Relaxed structures from a DFT study of C on N's site next to interstitial O in Si3N4 (P63/m)

They can include metastable forms, forms that only their symmetry keeps from distorting, and reference structures, such as a clean host or a free molecule. Many lattices were held, and may come from another functional. Learned potentials proposed many of the starting structures, and made any amorphous part.

A supercell with the defect (1 C, 47 N, 1 O and 36 Si atoms, net moment 1 μB), relaxed in r2SCAN:
85
Lattice="3.8027 -6.5865 -5.8122 3.8027 6.5865 -5.8122 7.6055 0 5.8122" pbc="T T T"
N 10.031 -0.207 -9.458
N 6.226 -1.978 -9.439
N 6.589 2.17 -9.442
Si 5.397 -1.516 -7.989
Si 10.034 -1.152 -7.995
N 8.974 1.949 -7.994
Si 7.395 2.666 -7.992
Si 7.815 -2.655 -6.538
N 6.229 -1.966 -6.536
N 10.004 -0.211 -6.54
Si 5.174 1.15 -6.547
Si 9.824 1.512 -6.542
N 6.583 2.156 -6.548
N 5.173 -4.618 -5.085
Si 3.588 -3.904 -5.078
N 3.799 -2.19 -5.076
N 8.617 -2.164 -5.084
N 11.408 -2.198 -5.085
Si 5.388 -1.517 -5.086
Si 12.997 -1.536 -5.085
Si 10.033 -1.159 -5.084
N 5.205 0.205 -5.095
N 12.836 0.191 -5.078
N 8.981 1.959 -5.089
Si 7.382 2.634 -5.094
N 7.57 4.347 -5.093
N 4.806 4.414 -5.086
Si 6.214 5.415 -5.089
Si 6.005 -5.072 -3.635
N 7.59 -4.38 -3.63
N 10.367 -4.313 -3.598
Si 7.81 -2.655 -3.632
N 6.224 -1.965 -3.635
N 2.383 -0.202 -3.632
N 9.996 -0.21 -3.63
Si 5.182 1.149 -3.647
Si 12.799 1.141 -3.632
Si 9.818 1.514 -3.629
N 3.805 2.193 -3.627
N 6.585 2.164 -3.637
N 11.417 2.171 -3.633
Si 4.007 3.912 -3.631
N 10.017 4.51 -3.616
Si 11.203 -3.882 -2.161
N 3.798 -2.201 -2.18
N 8.616 -2.168 -2.175
N 11.411 -2.174 -2.153
Si 5.393 -1.533 -2.174
Si 2.422 -1.157 -2.183
Si 10.021 -1.147 -2.172
N 5.22 0.202 -2.193
N 12.821 0.202 -2.181
N 8.973 1.963 -2.18
Si 7.404 2.698 -2.199
N 4.817 4.426 -2.184
N 7.615 4.409 -2.203
Si 9.21 5.063 -2.189
Si 5.193 1.224 -0.793
N 6.563 2.271 -0.763
Si 9.007 -5.444 -0.707
N 7.62 -4.417 -0.73
N 10.395 -4.405 -0.717
Si 7.824 -2.701 -0.726
N 6.207 -2.082 -0.748
N 2.42 -0.207 -0.721
N 9.985 -0.2 -0.717
Si 2.2 1.517 -0.727
Si 9.808 1.526 -0.721
N 3.788 2.206 -0.731
N 11.405 2.194 -0.733
Si 11.611 3.91 -0.73
N 10.032 4.614 -0.729
N 8.643 -2.224 0.727
Si 5.38 -1.667 0.725
Si 10.011 -1.158 0.729
C 5.545 0.173 0.727
O 6.922 0.154 0.718
N 9.002 2.02 0.729
Si 7.389 2.66 0.726
Si 7.827 -2.703 2.181
Si 5.196 1.228 2.247
Si 9.811 1.527 2.177
N 8.623 -2.175 3.634
N 5.246 0.209 3.646
N 8.974 1.97 3.635

A supercell with the defect (1 C, 47 N, 1 O and 36 Si atoms, net moment 1 μB), relaxed in HSE06:
85
Lattice="3.8027 -6.5865 -5.8122 3.8027 6.5865 -5.8122 7.6055 0 5.8122" pbc="T T T"
N 10.029 -0.205 -9.46
N 6.227 -1.979 -9.44
N 6.588 2.17 -9.443
Si 5.397 -1.518 -7.989
Si 10.034 -1.151 -7.996
N 8.975 1.951 -7.993
Si 7.394 2.667 -7.993
Si 7.816 -2.657 -6.537
N 6.23 -1.968 -6.537
N 10.004 -0.21 -6.541
Si 5.173 1.149 -6.547
Si 9.824 1.515 -6.541
N 6.582 2.156 -6.549
N 5.173 -4.617 -5.084
Si 3.587 -3.904 -5.079
N 3.799 -2.19 -5.077
N 8.618 -2.165 -5.084
N 11.407 -2.199 -5.086
Si 5.389 -1.519 -5.087
Si 12.997 -1.538 -5.085
Si 10.034 -1.158 -5.085
N 5.205 0.204 -5.095
N 12.834 0.19 -5.076
N 8.981 1.963 -5.087
Si 7.38 2.635 -5.095
N 7.569 4.347 -5.094
N 4.806 4.414 -5.085
Si 6.213 5.415 -5.089
Si 6.005 -5.069 -3.634
N 7.59 -4.38 -3.629
N 10.365 -4.314 -3.599
Si 7.812 -2.657 -3.631
N 6.225 -1.966 -3.636
N 2.386 -0.202 -3.633
N 9.996 -0.209 -3.632
Si 5.181 1.147 -3.646
Si 12.798 1.14 -3.631
Si 9.819 1.517 -3.628
N 3.805 2.193 -3.626
N 6.584 2.163 -3.638
N 11.418 2.171 -3.632
Si 4.008 3.91 -3.63
N 10.019 4.511 -3.617
Si 11.202 -3.882 -2.161
N 3.799 -2.201 -2.181
N 8.619 -2.169 -2.174
N 11.412 -2.174 -2.153
Si 5.393 -1.534 -2.175
Si 2.424 -1.156 -2.183
Si 10.022 -1.147 -2.173
N 5.219 0.202 -2.193
N 12.821 0.201 -2.18
N 8.973 1.964 -2.179
Si 7.403 2.699 -2.2
N 4.818 4.425 -2.183
N 7.614 4.409 -2.205
Si 9.209 5.062 -2.19
Si 5.191 1.225 -0.795
N 6.562 2.269 -0.764
Si 9.006 -5.445 -0.706
N 7.621 -4.417 -0.728
N 10.394 -4.406 -0.717
Si 7.826 -2.702 -0.725
N 6.209 -2.082 -0.749
N 2.419 -0.206 -0.722
N 9.988 -0.2 -0.719
Si 2.2 1.519 -0.726
Si 9.809 1.527 -0.721
N 3.787 2.206 -0.73
N 11.405 2.194 -0.732
Si 11.612 3.909 -0.729
N 10.032 4.613 -0.73
N 8.643 -2.221 0.729
Si 5.379 -1.672 0.724
Si 10.014 -1.157 0.728
C 5.551 0.171 0.727
O 6.914 0.163 0.714
N 9 2.017 0.73
Si 7.387 2.66 0.726
Si 7.829 -2.703 2.182
Si 5.194 1.228 2.249
Si 9.812 1.527 2.178
N 8.625 -2.176 3.635
N 5.242 0.208 3.648
N 8.974 1.971 3.636

A supercell with the defect (1 C, 47 N, 1 O and 36 Si atoms, net moment 1 μB), relaxed in PBEsol:
85
Lattice="3.8027 -6.5865 -5.8122 3.8027 6.5865 -5.8122 7.6055 0 5.8122" pbc="T T T"
N 10.039 -0.192 -9.458
N 6.233 -1.993 -9.438
N 6.573 2.166 -9.441
Si 5.402 -1.532 -7.988
Si 10.044 -1.139 -7.994
N 8.962 1.956 -7.993
Si 7.377 2.668 -7.992
Si 7.831 -2.655 -6.538
N 6.236 -1.979 -6.535
N 10.012 -0.199 -6.538
Si 5.165 1.138 -6.547
Si 9.818 1.527 -6.541
N 6.568 2.156 -6.546
N 5.159 -4.609 -5.085
Si 3.568 -3.901 -5.076
N 3.798 -2.19 -5.074
N 8.628 -2.158 -5.085
N 11.403 -2.219 -5.085
Si 12.995 -1.564 -5.085
Si 5.393 -1.533 -5.086
Si 10.048 -1.154 -5.084
N 5.2 0.191 -5.095
N 12.827 0.169 -5.077
N 8.972 1.973 -5.089
Si 7.368 2.642 -5.095
N 4.819 4.419 -5.086
N 7.574 4.356 -5.093
Si 6.223 5.429 -5.089
Si 5.994 -5.058 -3.635
N 7.585 -4.379 -3.632
N 10.339 -4.306 -3.592
Si 7.827 -2.655 -3.632
N 6.232 -1.976 -3.634
N 2.391 -0.189 -3.631
N 10.004 -0.198 -3.633
Si 5.173 1.136 -3.646
Si 12.788 1.124 -3.633
Si 9.812 1.529 -3.63
N 3.806 2.193 -3.622
N 6.572 2.163 -3.639
N 11.418 2.17 -3.635
Si 4.022 3.911 -3.63
N 10.03 4.497 -3.616
Si 11.183 -3.88 -2.159
N 3.8 -2.202 -2.179
N 8.629 -2.162 -2.175
Si 5.4 -1.548 -2.172
Si 2.434 -1.144 -2.183
Si 10.031 -1.134 -2.173
N 5.213 0.187 -2.192
N 12.818 0.188 -2.18
N 8.962 1.971 -2.18
Si 7.387 2.701 -2.2
N 4.828 4.434 -2.185
N 7.615 4.409 -2.208
Si 9.217 5.047 -2.19
N 11.41 -2.174 -2.149
Si 5.178 1.211 -0.793
N 6.536 2.278 -0.77
Si 8.996 -5.461 -0.706
N 7.621 -4.418 -0.733
N 10.378 -4.41 -0.715
Si 7.842 -2.703 -0.727
N 6.218 -2.096 -0.748
N 2.428 -0.193 -0.721
N 9.992 -0.186 -0.718
Si 2.188 1.532 -0.727
Si 9.804 1.541 -0.723
N 3.782 2.208 -0.73
N 11.406 2.195 -0.733
Si 11.627 3.908 -0.73
N 10.04 4.602 -0.729
N 8.659 -2.221 0.727
Si 5.394 -1.675 0.726
Si 10.022 -1.143 0.729
C 5.576 0.168 0.727
O 6.943 0.204 0.718
N 9.001 2.034 0.729
Si 7.367 2.629 0.726
Si 7.846 -2.705 2.181
Si 5.18 1.213 2.247
Si 9.806 1.541 2.178
N 8.639 -2.172 3.635
N 5.239 0.193 3.645
N 8.96 1.979 3.633

A supercell with the defect (1 C, 47 N, 1 O and 36 Si atoms, net moment 1 μB), relaxed in RPBE:
85
Lattice="3.8027 -6.5865 -5.8122 3.8027 6.5865 -5.8122 7.6055 0 5.8122" pbc="T T T"
N 10.035 -0.194 -9.459
N 6.234 -1.987 -9.438
N 6.577 2.164 -9.441
Si 5.403 -1.529 -7.988
Si 10.04 -1.14 -7.995
N 8.962 1.952 -7.994
Si 7.38 2.667 -7.992
Si 7.829 -2.655 -6.538
N 6.237 -1.975 -6.535
N 10.007 -0.2 -6.539
Si 5.168 1.139 -6.547
Si 9.817 1.525 -6.542
N 6.573 2.154 -6.547
N 5.159 -4.614 -5.086
Si 3.572 -3.903 -5.077
N 3.799 -2.19 -5.075
N 8.624 -2.154 -5.085
N 11.405 -2.207 -5.085
Si 12.999 -1.556 -5.085
Si 5.395 -1.53 -5.086
Si 10.043 -1.151 -5.084
N 5.206 0.194 -5.094
N 12.835 0.175 -5.078
N 8.971 1.966 -5.088
Si 7.37 2.639 -5.094
N 4.814 4.422 -5.086
N 7.571 4.355 -5.094
Si 6.22 5.428 -5.089
Si 5.995 -5.061 -3.636
N 7.587 -4.381 -3.634
N 10.343 -4.304 -3.595
Si 7.825 -2.655 -3.632
N 6.233 -1.973 -3.634
N 2.386 -0.19 -3.633
N 9.997 -0.199 -3.631
Si 5.176 1.137 -3.645
Si 12.792 1.126 -3.633
Si 9.811 1.527 -3.628
N 3.807 2.193 -3.622
N 6.576 2.16 -3.637
N 11.418 2.168 -3.634
Si 4.02 3.912 -3.63
N 10.025 4.494 -3.616
Si 11.186 -3.88 -2.16
N 3.798 -2.201 -2.181
N 8.624 -2.159 -2.174
Si 5.4 -1.546 -2.172
Si 2.429 -1.145 -2.184
Si 10.027 -1.135 -2.172
N 5.222 0.189 -2.19
N 12.823 0.19 -2.18
N 8.96 1.965 -2.178
Si 7.389 2.7 -2.199
N 4.824 4.436 -2.185
N 7.615 4.41 -2.206
Si 9.217 5.049 -2.191
N 11.41 -2.173 -2.149
Si 5.183 1.211 -0.789
N 6.54 2.279 -0.766
Si 9 -5.459 -0.708
N 7.621 -4.42 -0.734
N 10.383 -4.412 -0.716
Si 7.839 -2.703 -0.727
N 6.214 -2.098 -0.748
N 2.423 -0.195 -0.722
N 9.987 -0.188 -0.717
Si 2.189 1.529 -0.727
Si 9.804 1.539 -0.722
N 3.784 2.206 -0.728
N 11.407 2.195 -0.733
Si 11.625 3.91 -0.73
N 10.04 4.607 -0.73
N 8.657 -2.224 0.727
Si 5.39 -1.675 0.726
Si 10.02 -1.146 0.729
C 5.565 0.165 0.727
O 6.949 0.173 0.72
N 9.001 2.037 0.729
Si 7.372 2.645 0.727
Si 7.842 -2.706 2.181
Si 5.186 1.214 2.243
Si 9.807 1.54 2.178
N 8.633 -2.168 3.633
N 5.248 0.195 3.643
N 8.96 1.975 3.633
